Relaxed surfaces of Sr5Sb3 (P63/mcm)

Miller indices refer to the conventional cell with roughly a = 9.6 Å, c = 7.5 Å. A slab's termination, or an adsorbate's site, needn't be the most stable one. Unless it was free, the lattice is the bulk crystal's, which may come from another functional.

A (0001) slab (6 Sb and 10 Sr atoms), relaxed in RPBE with the first 9 atoms held:
16
Lattice="9.6839 0 0 -4.842 8.3865 0 0 0 23.0256" pbc="T T F"
Sr 0 5.591 6.738
Sb -1.736 3.339 8.356
Sb 2.819 5.213 8.356
Sb -1.082 8.221 8.356
Sr 7.179 0.076 8.661
Sr 1.319 2.131 8.661
Sr 6.029 6.179 8.661
Sr 4.842 2.796 9.945
Sr 0 5.591 10.58
Sr -1.18 2.201 11.852
Sr 3.525 6.251 11.853
Sr -2.338 8.305 11.864
Sb 5.926 0.164 12.162
Sb 2.031 3.169 12.166
Sb 6.579 5.043 12.166
Sr 4.853 2.791 13.79

A (11-21) slab (18 Sb and 30 Sr atoms, net moment 5.5 μB), relaxed in r2SCAN+rVV10 with the first 22 atoms held:
48
Lattice="12.0479 0 0 0.7519 12.0244 0 0 0 27.4037" pbc="T T F"
Sr 4.517 0.471 11.701
Sr 0.752 4.479 11.701
Sr 8.859 5.455 11.715
Sr 5.997 8.501 11.715
Sr 12.072 8.473 11.688
Sr 9.21 11.519 11.688
Sr 0.576 0.542 12.675
Sb 10.203 2.678 13.143
Sb 3.31 10.016 13.143
Sb 3.349 3.146 13.584
Sr 6.776 2.593 13.702
Sr 3.011 6.601 13.702
Sb 6.438 6.048 13.82
Sb 11.631 6.515 14.261
Sb 7.229 11.202 14.261
Sr 9.21 8.652 14.729
Sr 3.789 0.692 15.689
Sr 9.763 0.721 15.716
Sr 0.927 3.738 15.689
Sr 9.034 4.714 15.702
Sr 5.269 8.723 15.702
Sr 1.328 9.699 15.716
Sr 1.805 4.498 7.931
Sr 0.673 7.988 7.878
Sr 5.084 1.386 8.092
Sr 8.986 8.655 8.8
Sb 10.814 5.688 9.078
Sb 6.348 10.464 9.219
Sb 11.608 10.745 9.388
Sr 10.39 2.211 9.543
Sb 2.073 1.851 9.744
Sr 3.017 10.373 9.711
Sb 2.784 6.948 10.224
Sb 7.152 2.441 10.387
Sr 4.719 4.445 10.865
Sr 5.067 4.749 16.538
Sb 2.634 6.753 17.016
Sb 7.002 2.246 17.18
Sb 7.713 7.342 17.659
Sr 7.521 10.845 17.693
Sr 11.444 6.983 17.86
Sb 10.978 10.473 18.015
Sb 4.19 10.754 18.185
Sb 11.02 3.505 18.326
Sr 0.801 0.538 18.603
Sr 4.703 7.807 19.312
Sr 9.113 1.205 19.526
Sr 7.981 4.696 19.473

A (10-12) slab (24 Sb and 40 Sr atoms, net moment 4 μB), relaxed in r2SCAN+rVV10:
64
Lattice="9.5252 0 0 0 18.0724 0 0 0 28.1268" pbc="T T F"
Sb 7.913 5.102 7.901
Sb 6.375 14.138 7.901
Sr 9.219 7.988 8.303
Sr 5.069 17.024 8.303
Sr 1.315 4.127 8.418
Sr 3.448 13.164 8.418
Sb 3.802 2.11 8.974
Sb 0.96 11.146 8.974
Sr 7.076 2.399 9.314
Sr 5.033 5.507 9.306
Sr 7.212 11.436 9.314
Sr 9.255 14.543 9.306
Sr 1.266 0.457 10.183
Sr 3.497 9.493 10.183
Sb 6.584 8.427 10.403
Sb 7.704 17.463 10.403
Sb 1.995 6.616 10.577
Sb 2.768 15.653 10.577
Sr 8.398 5.658 11.478
Sr 5.89 14.694 11.478
Sr 4.786 0.478 11.808
Sr 9.502 9.514 11.808
Sr 2.455 3.804 12.425
Sb 5.842 3.78 12.389
Sr 2.308 12.841 12.425
Sb 8.446 12.816 12.389
Sr 4.766 6.987 12.89
Sr 9.522 16.024 12.89
Sr 8.379 1.882 13.178
Sr 5.909 10.918 13.178
Sb 1.906 0.766 13.647
Sb 2.857 9.802 13.647
Sb 7.62 8.268 14.48
Sb 6.668 17.304 14.48
Sr 1.146 7.152 14.949
Sr 3.616 16.189 14.949
Sr 4.759 2.047 15.236
Sr 0.003 11.083 15.236
Sr 7.071 5.23 15.702
Sb 3.683 5.255 15.737
Sb 1.079 14.291 15.737
Sr 7.217 14.266 15.702
Sr 4.74 8.556 16.318
Sr 0.023 17.593 16.318
Sr 1.127 3.377 16.649
Sr 3.635 12.413 16.649
Sb 7.531 2.418 17.549
Sb 6.757 11.454 17.549
Sb 2.941 0.607 17.724
Sb 1.822 9.644 17.724
Sr 8.26 8.578 17.943
Sr 6.028 17.614 17.943
Sr 4.492 3.527 18.821
Sr 2.449 6.635 18.812
Sr 0.271 12.564 18.821
Sr 2.314 15.671 18.812
Sb 5.723 6.924 19.153
Sb 8.565 15.96 19.153
Sr 8.211 4.907 19.709
Sr 6.077 13.943 19.709
Sr 0.306 1.046 19.824
Sr 4.457 10.082 19.824
Sb 1.612 3.933 20.226
Sb 3.15 12.969 20.226

A (11-20) slab (18 Sb and 30 Sr atoms, net moment 2.3 μB), relaxed in r2SCAN+rVV10:
48
Lattice="7.3772 0 0 0 16.4981 0 0 0 29.6878" pbc="T T F"
Sr 3.438 5.297 8.031
Sr 3.438 11.201 8.031
Sb 2.303 8.249 8.697
Sr 6.023 2.319 8.931
Sr 6.023 14.179 8.931
Sb 1.801 3.077 9.592
Sb 1.801 13.422 9.592
Sr 5.352 8.249 10.112
Sr 2.209 0 10.174
Sb 5.504 5.041 10.65
Sb 5.504 11.457 10.65
Sr 1.501 6.106 11.133
Sr 1.501 10.392 11.133
Sb 5.563 0 11.233
Sr 3.673 2.822 12.417
Sr 3.673 13.676 12.417
Sr 7.375 2.677 12.524
Sr 7.375 13.821 12.524
Sb 1.913 0 13.519
Sr 5.448 6.136 13.692
Sr 5.448 10.362 13.692
Sb 1.79 5.067 14.284
Sb 1.79 11.431 14.284
Sr 5.362 0 14.781
Sr 1.674 8.249 14.907
Sb 5.478 3.182 15.404
Sb 5.478 13.316 15.404
Sr 1.76 2.113 15.996
Sr 1.76 14.385 15.996
Sb 5.601 8.249 16.169
Sr 3.687 5.572 17.164
Sr 3.687 10.926 17.164
Sr 7.362 5.427 17.27
Sr 7.362 11.071 17.27
Sb 1.874 8.249 18.454
Sr 5.19 2.143 18.555
Sr 5.19 14.355 18.555
Sb 1.816 3.208 19.037
Sb 1.816 13.29 19.037
Sr 5.898 8.249 19.514
Sr 1.663 0 19.576
Sb 5.49 5.173 20.096
Sb 5.49 11.326 20.096
Sr 2.334 5.93 20.757
Sr 2.334 10.568 20.757
Sb 5.992 0 20.991
Sr 7.126 2.952 21.657
Sr 7.126 13.546 21.657

A (10-10) slab (12 Sb and 20 Sr atoms, net moment 3.9 μB), relaxed in r2SCAN+rVV10 with the first 12 atoms held:
32
Lattice="7.3772 0 0 0 9.5252 0 0 0 29.8083" pbc="T T F"
Sb 1.844 2.906 12.734
Sb 5.533 6.619 12.734
Sr 0 0 13.199
Sr 3.689 0 13.199
Sr 5.533 3.556 13.859
Sr 1.844 5.969 13.859
Sb 5.533 1.05 15.949
Sr 1.844 2.349 15.949
Sr 5.533 7.176 15.949
Sb 1.844 8.475 15.949
Sr 5.533 3.556 18.039
Sr 1.844 5.969 18.039
Sr 5.533 2.96 7.464
Sr 1.844 6.565 7.464
Sb 1.844 3.426 7.723
Sb 5.533 6.099 7.723
Sr 1.844 1.234 9.908
Sr 5.533 8.292 9.908
Sr 0 4.763 10.391
Sr 3.689 4.763 10.391
Sb 5.533 1.862 10.767
Sb 1.844 7.663 10.767
Sr 0 0 18.729
Sr 3.689 0 18.729
Sb 1.844 2.913 19.139
Sb 5.533 6.612 19.139
Sb 5.533 1.815 21.129
Sb 1.844 7.71 21.129
Sr 0 4.763 21.406
Sr 3.689 4.763 21.406
Sr 1.844 1.306 22.038
Sr 5.533 8.22 22.038

A (21-31) slab (24 Sb and 40 Sr atoms, net moment 7.6 μB), relaxed in r2SCAN+rVV10 with the first 22 atoms held:
64
Lattice="12.0479 0 0 5.2691 16.7529 0 0 0 27.0572" pbc="T T F"
Sr 13.376 12.288 11.394
Sr 5.269 11.337 11.614
Sb 2.558 0.305 11.691
Sb 6.477 1.724 12.494
Sr 9.034 7.445 12.571
Sr 12.975 6.494 12.791
Sr 7.528 13.875 13.05
Sb 10.955 13.366 13.297
Sb 14.72 9.933 13.444
Sr 3.789 3.536 13.519
Sr 9.763 3.57 13.538
Sr 5.094 7.746 13.5
Sb 16.149 13.926 13.613
Sr 13.727 16.112 13.557
Sb 7.866 10.492 13.76
Sr 11.293 9.983 14.007
Sr 0.576 0.612 14.266
Sr 9.786 16.414 14.486
Sb 7.075 5.382 14.563
Sb 10.994 6.801 15.366
Sr 13.552 12.521 15.443
Sr 5.445 11.57 15.663
Sr 13.972 14.947 7.685
Sb 5.87 0.09 7.898
Sr 6.188 10.948 7.977
Sr 7.635 16.087 8.119
Sb 11.219 0.428 8.162
Sr 9.025 7.56 8.566
Sr 12.394 5.974 8.911
Sb 15.344 12.014 8.891
Sr 8.484 1.529 9.672
Sb 7.513 13.326 9.747
Sr 4.425 2.21 9.843
Sr 2.94 8.813 10.111
Sb 6.444 8.421 10.334
Sb 9.775 4.75 10.425
Sr 16.718 14.97 10.499
Sr 12.331 2.4 10.602
Sb 3.092 5.203 10.59
Sb 11.595 8.755 10.647
Sr 10.56 15.322 10.689
Sr 9.288 11.006 10.831
Sr 6.551 5.064 11.162
Sr 7.001 2.042 15.895
Sr 9.533 12.852 16.227
Sr 8.261 8.536 16.368
Sb 7.226 15.103 16.41
Sb 10.459 1.902 16.467
Sr 13.268 4.706 16.455
Sb 3.777 2.356 16.632
Sr 14.15 8.888 16.558
Sb 12.376 15.438 16.723
Sr 15.881 15.046 16.946
Sr 9.127 4.896 17.214
Sb 11.308 10.532 17.31
Sr 5.068 5.577 17.385
Sr 1.158 1.132 18.146
Sb 15.525 11.845 18.167
Sr 9.796 16.299 18.491
Sb 2.333 6.678 18.895
Sr 11.186 7.772 18.938
Sr 12.633 12.911 19.08
Sb 7.682 7.016 19.159
Sr 4.849 8.912 19.372

A (10-11) slab (12 Sb and 20 Sr atoms, net moment 3.9 μB), relaxed in r2SCAN+rVV10:
32
Lattice="9.5252 0 0 4.7626 11.0666 0 0 0 26.3612" pbc="T T F"
Sr 1.167 2.374 8.162
Sb 7.972 0.677 8.298
Sr 5.339 9.212 8.548
Sb 5.734 5.963 9.046
Sr 5.404 2.637 9.098
Sr 12.057 6.396 9.325
Sb 2.938 0.119 9.761
Sr 10.748 10.211 10.442
Sr 8.265 4.982 10.762
Sb 1.733 3.901 11.208
Sr 9.432 0.786 11.32
Sb 3.718 8.573 11.819
Sr 7.124 8.739 11.929
Sr 4.735 5.264 12.199
Sb 6.626 2.364 12.344
Sr 3.477 1.575 12.913
Sr 10.811 7.03 13.448
Sb 7.662 6.24 14.017
Sr 9.553 3.341 14.162
Sr 11.926 10.932 14.432
Sb 1.045 0.032 14.542
Sr 4.856 7.818 15.041
Sb 3.029 4.703 15.153
Sr 6.023 3.622 15.599
Sr 8.302 9.46 15.92
Sb 11.349 8.485 16.6
Sr 2.23 2.208 17.036
Sb 8.554 2.641 17.315
Sr 8.884 5.968 17.263
Sr 13.711 10.459 17.814
Sb 6.316 7.928 18.063
Sr 3.595 6.231 18.199

A (22-41) slab (30 Sb and 50 Sr atoms, net moment 6 μB), relaxed in r2SCAN+rVV10 with the first 30 atoms held:
80
Lattice="16.4981 0 0 8.2491 15.5041 0 0 0 26.7308" pbc="T T F"
Sb 16.498 6.99 11.532
Sr 16.498 3.081 11.636
Sr 10.339 14.704 11.651
Sr 22.657 14.704 11.651
Sb 3.215 2.91 12.165
Sb 13.283 2.91 12.165
Sr 13.748 12.578 12.232
Sr 19.248 12.578 12.232
Sb 5.034 6.742 12.299
Sb 11.464 6.742 12.299
Sr 8.249 6.571 12.829
Sr 6.159 10.452 12.814
Sr 10.339 10.452 12.814
Sb 8.249 2.662 12.933
Sr 5.499 0.584 13.365
Sr 10.999 0.584 13.365
Sb 16.498 14.011 13.798
Sr 14.408 6.22 13.917
Sr 18.588 6.22 13.917
Sr 16.498 10.101 13.902
Sb 13.283 9.93 14.432
Sb 19.713 9.93 14.432
Sr 5.499 4.095 14.498
Sr 10.999 4.095 14.498
Sb 11.464 13.763 14.565
Sb 21.532 13.763 14.565
Sr 2.09 1.969 15.08
Sr 14.408 1.969 15.08
Sr 8.249 13.592 15.095
Sb 8.249 9.682 15.199
Sr 16.475 7.225 7.886
Sb 19.508 8.232 7.947
Sb 13.359 7.937 7.959
Sr 11.437 13.832 7.999
Sr 14.163 11.021 8.065
Sr 19.026 11.485 8.231
Sb 16.445 3.944 8.464
Sr 14.196 1.519 8.662
Sr 2.485 1.963 8.888
Sb 8.482 15.036 9.048
Sr 10.491 8.143 9.317
Sr 5.907 8.233 9.294
Sr 8.17 11.766 9.425
Sr 13.902 5.463 10.028
Sr 19.137 5.589 9.955
Sb 11.477 11.375 9.993
Sb 19.653 15.417 9.98
Sb 13.347 15.493 9.98
Sb 21.557 11.476 10.096
Sb 16.484 11.321 10.463
Sr 16.505 14.818 10.458
Sr 10.423 3.208 10.566
Sr 6.061 3.407 10.566
Sr 13.882 8.986 11.139
Sr 19.089 9.057 11.13
Sr 5.658 7.616 15.6
Sr 10.865 7.686 15.591
Sr 18.687 13.266 16.165
Sr 14.324 13.465 16.164
Sr 8.242 1.854 16.273
Sb 8.263 5.351 16.267
Sb 3.19 5.197 16.635
Sb 13.271 5.298 16.738
Sr 10.845 11.209 16.702
Sb 11.4 1.18 16.751
Sb 5.094 1.256 16.751
Sr 22.108 11.084 16.776
Sr 16.577 4.907 17.306
Sr 18.84 8.44 17.437
Sr 14.256 8.53 17.413
Sb 16.265 1.637 17.683
Sr 22.262 14.709 17.843
Sr 10.552 15.153 18.069
Sb 8.302 12.728 18.267
Sr 5.722 5.187 18.5
Sr 13.311 2.84 18.732
Sr 10.584 5.652 18.666
Sb 5.239 8.441 18.784
Sb 11.388 8.736 18.771
Sr 8.272 9.448 18.845

A (11-22) slab (24 Sb and 40 Sr atoms, net moment 7.7 μB), relaxed in r2SCAN+rVV10 with the first 32 atoms held:
64
Lattice="12.0479 0 0 0 16.4981 0 0 0 25.7791" pbc="T T F"
Sb 4.816 8.249 10.616
Sr 10.717 6.159 10.712
Sr 10.717 10.339 10.712
Sb 4.179 3.215 11.11
Sb 4.179 13.283 11.11
Sr 9.813 0 11.412
Sr 0.752 2.75 11.431
Sr 6.776 5.499 11.431
Sr 6.776 10.999 11.431
Sr 0.752 13.748 11.431
Sr 3.739 0 11.451
Sb 9.373 3.215 11.753
Sb 9.373 13.283 11.753
Sr 2.835 6.159 12.151
Sb 8.735 8.249 12.247
Sr 2.835 10.339 12.151
Sb 1.051 0 13.532
Sr 6.951 2.09 13.628
Sr 6.951 14.408 13.628
Sb 0.414 5.034 14.026
Sb 0.414 11.464 14.026
Sr 3.011 2.75 14.348
Sr 9.034 5.499 14.348
Sr 6.048 8.249 14.328
Sr 9.034 10.999 14.348
Sr 3.011 13.748 14.348
Sr 12.021 8.249 14.367
Sb 5.607 5.034 14.669
Sb 5.607 11.464 14.669
Sr 11.118 2.09 15.067
Sr 11.118 14.408 15.067
Sb 4.97 0 15.163
Sb 8.808 0 8.141
Sr 2.679 2.141 8.201
Sr 2.679 14.357 8.201
Sr 10.351 2.88 8.276
Sb 7.735 5.083 8.256
Sb 7.735 11.415 8.256
Sr 10.351 13.618 8.276
Sr 4.48 5.712 8.457
Sr 1.417 8.249 8.457
Sr 4.48 10.786 8.457
Sr 7.7 8.249 8.688
Sb 1.112 4.979 8.776
Sb 1.112 11.519 8.776
Sb 0.652 0 9.366
Sr 6.853 2.129 9.432
Sr 6.853 14.369 9.432
Sr 2.934 6.12 16.347
Sr 2.934 10.379 16.347
Sb 9.135 8.249 16.413
Sb 8.674 3.27 17.003
Sb 8.674 13.228 17.003
Sr 2.086 0 17.091
Sr 8.37 0 17.322
Sr 5.306 2.537 17.322
Sr 5.306 13.962 17.322
Sb 2.052 3.166 17.523
Sr 11.483 5.369 17.503
Sr 11.483 11.129 17.503
Sb 2.052 13.332 17.523
Sr 7.107 6.108 17.578
Sb 0.978 8.249 17.638
Sr 7.107 10.39 17.578

A (21-32) slab (30 Sb and 50 Sr atoms, net moment 4 μB), relaxed in r2SCAN+rVV10:
80
Lattice="12.0479 0 0 3.0134 20.2054 0 0 0 26.5121" pbc="T T F"
Sr 5.615 9.835 7.295
Sb 2.507 8.848 7.674
Sr 6.801 15.818 7.763
Sr 7.017 19.572 7.948
Sb 5.453 13.054 8.109
Sb 9.077 9.105 8.152
Sr 11.933 10.945 8.22
Sr 7.406 0.651 8.261
Sr 4.18 3.63 8.595
Sb 9.578 17.627 8.566
Sr 11.875 7.338 8.877
Sr 10.228 3.608 8.971
Sb 13.043 13.832 9.118
Sr 13.111 17.297 9.069
Sb 4.497 17.901 9.073
Sr 7.222 6.62 9.283
Sr 3.338 11.223 9.947
Sr 7.62 11.64 9.876
Sb 9.997 0.591 10.123
Sr 1.301 0.944 10.056
Sb 1.178 4.392 10.074
Sr 3.794 14.932 10.446
Sr 3.175 7.284 10.459
Sr 10.262 15.014 10.491
Sb 4.85 1.023 10.664
Sb 5.818 9.123 11.098
Sr 9.346 8.922 11.546
Sb 9.265 5.472 11.588
Sb 12.656 9.451 11.555
Sr 7.234 2.947 11.686
Sr 10.442 18.898 11.714
Sr 6.355 18.349 11.797
Sr 12.789 12.797 12.234
Sb 9.397 12.477 12.444
Sb 12.606 16.345 12.479
Sr 3.146 3.632 12.616
Sr 11.26 2.759 12.656
Sr 14.193 19.117 12.84
Sb 4.232 12.809 13.026
Sr 11.979 6.671 13.179
Sr 6.096 6.798 13.333
Sb 1.795 0.66 13.486
Sr 6.895 14.557 13.672
Sr 2.881 9.836 13.896
Sr 6.815 10.71 13.856
Sb 8.482 17.329 14.033
Sb 8.677 0.991 14.069
Sr 5.286 0.671 14.278
Sr 2.685 15.325 14.715
Sr 10.84 10.522 14.826
Sr 10.647 14.777 14.798
Sb 8.81 7.997 14.924
Sb 5.419 4.018 14.957
Sr 8.729 4.547 14.966
Sb 12.257 4.346 15.414
Sb 13.225 12.446 15.849
Sr 10.826 18.66 16.021
Sr 2.852 6.185 16.053
Sr 5.247 18.742 16.066
Sb 4.849 9.076 16.438
Sb 8.078 12.878 16.389
Sr 4.725 12.525 16.456
Sr 10.455 1.829 16.636
Sr 2.689 2.246 16.565
Sr 10.853 6.849 17.229
Sb 4.544 15.773 17.439
Sr 7.977 16.377 17.443
Sb 8.045 19.842 17.394
Sr 7.847 9.86 17.541
Sr 6.199 6.131 17.635
Sr 1.847 9.839 17.917
Sb 11.511 16.047 17.947
Sr 6.141 2.524 18.292
Sr 10.669 12.818 18.251
Sb 0.574 0.414 18.403
Sb 8.997 4.364 18.36
Sr 14.071 14.102 18.564
Sr 14.287 17.857 18.749
Sb 3.519 4.62 18.838
Sr 12.46 3.634 19.217

A (0001) slab (12 Sb and 20 Sr atoms, net moment 2 μB), relaxed in r2SCAN+rVV10:
32
Lattice="9.5252 0 0 -4.7626 8.2491 0 0 0 30.1544" pbc="T T F"
Sr 0 5.499 7.82
Sb -1.735 3.276 9.486
Sb 2.793 5.108 9.486
Sb -1.058 8.114 9.486
Sr 7.059 0.067 9.866
Sr 1.292 2.102 9.866
Sr 5.938 6.079 9.866
Sr 4.763 2.75 11.113
Sr 0 5.499 11.453
Sb 5.805 0.035 13.229
Sb 1.89 3.204 13.229
Sb 6.593 5.01 13.229
Sr -1.193 2.098 13.298
Sr 3.542 6.167 13.298
Sr -2.349 8.233 13.298
Sr 4.763 2.75 15.007
Sr 0 5.499 15.148
Sr 7.112 0.016 16.856
Sr 1.22 2.082 16.856
Sb -1.83 3.239 16.925
Sb 2.872 5.045 16.925
Sr 5.956 6.151 16.856
Sb -1.042 8.214 16.925
Sr 4.763 2.75 18.701
Sr 0 5.499 19.041
Sr -1.175 2.17 20.289
Sr 3.471 6.147 20.289
Sr -2.296 8.182 20.289
Sb 5.82 0.135 20.668
Sb 1.97 3.141 20.668
Sb 6.498 4.973 20.668
Sr 4.763 2.75 22.335

A (20-21) slab (18 Sb and 30 Sr atoms, net moment 5 μB), relaxed in r2SCAN+rVV10 with the first 18 atoms held:
48
Lattice="9.5252 0 0 4.7626 16.9039 0 0 0 27.9762" pbc="T T F"
Sb 6.619 5.592 12.07
Sb 7.669 9.7 12.282
Sr 4.763 11.536 12.776
Sr 2.349 0.804 13.076
Sb 8.475 0.804 13.076
Sr 3.556 5.043 13.052
Sr 8.319 13.468 13.1
Sr 9.525 6.975 13.376
Sb 2.906 8.812 13.87
Sb 11.381 12.919 14.082
Sr 4.763 14.756 14.576
Sr 7.176 4.023 14.876
Sb 10.575 4.023 14.876
Sr 5.969 8.263 14.852
Sr 10.732 16.688 14.9
Sr 9.525 10.195 15.176
Sb 6.619 12.032 15.67
Sb 7.669 16.139 15.882
Sr 1.255 4.297 8.146
Sb 7.983 2.82 8.751
Sr 5.283 4.68 9.002
Sr 0.525 0.402 9.772
Sr 8.168 7.394 9.771
Sb 2.94 2.591 10.36
Sb 11.237 6.72 10.378
Sr 4.646 8.174 10.972
Sr 6.002 1.925 11.303
Sr 10.759 10.196 11.367
Sb 5.761 14.473 11.411
Sr 12.079 14.793 11.462
Sr 9.478 3.729 11.619
Sr 9.565 1.101 16.342
Sr 3.563 11.524 16.468
Sr 3.523 2.885 16.733
Sb 8.381 7.291 16.673
Sr 2.131 7.369 16.793
Sr 9.544 13.495 16.923
Sb 6.599 2.212 17.602
Sb 12.444 15.015 17.624
Sr 9.076 4.373 18.155
Sr 6.017 14.479 18.211
Sb 10.969 10.299 18.352
Sr 7.814 10.429 18.659
Sr 9.023 16.786 19.057
Sb 1.559 1.883 19.203
Sr 8.259 0.565 19.891
Sr 11.427 12.977 20.149
Sb 8.347 13.558 20.055

A (20-21) slab (18 Sb and 30 Sr atoms, net moment 5.7 μB), relaxed in r2SCAN+rVV10 with the first 18 atoms held:
48
Lattice="9.5252 0 0 4.7626 16.9039 0 0 0 27.9522" pbc="T T F"
Sb 6.619 5.592 12.07
Sb 7.669 9.7 12.282
Sr 4.763 11.536 12.776
Sr 2.349 0.804 13.076
Sb 8.475 0.804 13.076
Sr 3.556 5.043 13.052
Sr 8.319 13.468 13.1
Sr 9.525 6.975 13.376
Sb 2.906 8.812 13.87
Sb 11.381 12.919 14.082
Sr 4.763 14.756 14.576
Sr 7.176 4.023 14.876
Sb 10.575 4.023 14.876
Sr 5.969 8.263 14.852
Sr 10.732 16.688 14.9
Sr 9.525 10.195 15.176
Sb 6.619 12.032 15.67
Sb 7.669 16.139 15.882
Sr 10.705 4.209 8.168
Sb 7.901 2.855 8.737
Sr 5.218 4.684 9.192
Sb 3.709 11.256 9.645
Sr 6.785 11.961 9.657
Sr 0.373 0.417 9.829
Sr 8.187 7.324 9.756
Sb 2.915 2.494 10.299
Sb 11.233 6.566 10.392
Sr 4.536 8.295 10.836
Sr 12.134 14.112 11.033
Sr 5.985 1.728 11.227
Sr 10.76 10.237 11.332
Sb 5.885 14.581 11.42
Sr 9.45 3.719 11.637
Sr 9.6 1.109 16.315
Sb 8.403 7.15 16.533
Sr 3.528 11.494 16.62
Sr 3.54 3.1 16.726
Sr 2.154 7.62 16.919
Sr 9.751 13.437 17.116
Sb 12.58 15.166 17.561
Sb 6.61 2.334 17.653
Sr 9.152 4.41 18.123
Sr 6.1 14.407 18.196
Sr 7.503 9.77 18.295
Sb 10.579 10.475 18.307
Sr 4.307 0.143 18.76
Sb 1.625 1.972 19.215
Sr 8.345 0.619 19.784

A (20-21) slab (30 Sb and 50 Sr atoms, net moment 9.5 μB), relaxed in r2SCAN+rVV10 with the first 18 atoms held:
80
Lattice="9.5252 0 0 4.7626 16.9039 0 0 0 35.1523" pbc="T T F"
Sb 6.619 12.032 15.67
Sb 7.669 16.139 15.882
Sr 9.525 1.072 16.376
Sr 3.556 3.004 16.7
Sr 2.349 7.243 16.676
Sb 8.475 7.243 16.676
Sr 3.556 11.482 16.652
Sr 9.525 13.414 16.976
Sb 12.431 15.251 17.47
Sb 6.619 2.454 17.682
Sr 9.525 4.291 18.176
Sr 5.969 6.223 18.5
Sr 7.176 10.463 18.476
Sb 10.575 10.463 18.476
Sr 5.969 14.702 18.452
Sr 9.525 16.634 18.776
Sb 1.856 1.567 19.27
Sb 2.906 5.674 19.482
Sr 10.66 4.22 8.179
Sb 7.885 2.762 8.739
Sr 5.268 4.635 9.176
Sb 3.682 11.294 9.654
Sr 6.744 12.055 9.654
Sr 0.401 0.403 9.844
Sr 8.114 7.385 9.754
Sb 2.891 2.53 10.306
Sb 11.135 6.601 10.372
Sr 4.468 8.313 10.734
Sr 12.153 14.132 11.029
Sr 5.935 1.605 11.213
Sr 10.743 10.26 11.327
Sb 5.88 14.601 11.457
Sr 9.349 3.712 11.628
Sb 6.555 5.647 12.1
Sb 7.611 9.801 12.081
Sr 3.432 5.042 12.865
Sr 4.75 11.466 12.858
Sr 2.334 0.85 13.11
Sb 8.475 0.802 13.086
Sr 8.333 13.617 13.186
Sr 9.54 6.963 13.394
Sb 2.876 8.756 13.858
Sb 11.373 12.932 14.049
Sr 4.734 14.758 14.575
Sr 5.97 8.181 14.716
Sr 7.142 4.01 14.879
Sb 10.569 4.021 14.876
Sr 10.758 16.681 14.914
Sr 9.501 10.21 15.147
Sr 9.55 7.496 20.006
Sr 8.293 1.025 20.239
Sb 8.482 13.685 20.276
Sr 11.908 13.695 20.273
Sr 3.555 9.525 20.436
Sr 4.791 2.948 20.578
Sb 7.677 4.773 21.103
Sb 6.649 8.949 21.295
Sr 9.511 10.742 21.759
Sr 1.192 4.089 21.967
Sr 7.192 16.856 22.042
Sb 5.813 -0.001 22.067
Sr 4.775 6.24 22.294
Sr 6.093 12.663 22.287
Sb 11.439 7.904 23.072
Sb 12.496 12.059 23.053
Sr 9.701 13.993 23.525
Sb 3.645 3.105 23.695
Sr 8.307 7.446 23.826
Sr 13.115 16.101 23.94
Sr 6.897 3.573 24.123
Sr 5.058 9.392 24.418
Sb 7.916 11.104 24.78
Sb 6.634 15.175 24.846
Sr 4.362 0.399 25.308
Sr 10.937 10.321 25.398
Sr 2.782 5.651 25.498
Sb 5.843 6.411 25.498
Sr 4.257 13.07 25.977
Sb 11.165 14.944 26.414
Sr 8.39 13.485 26.974
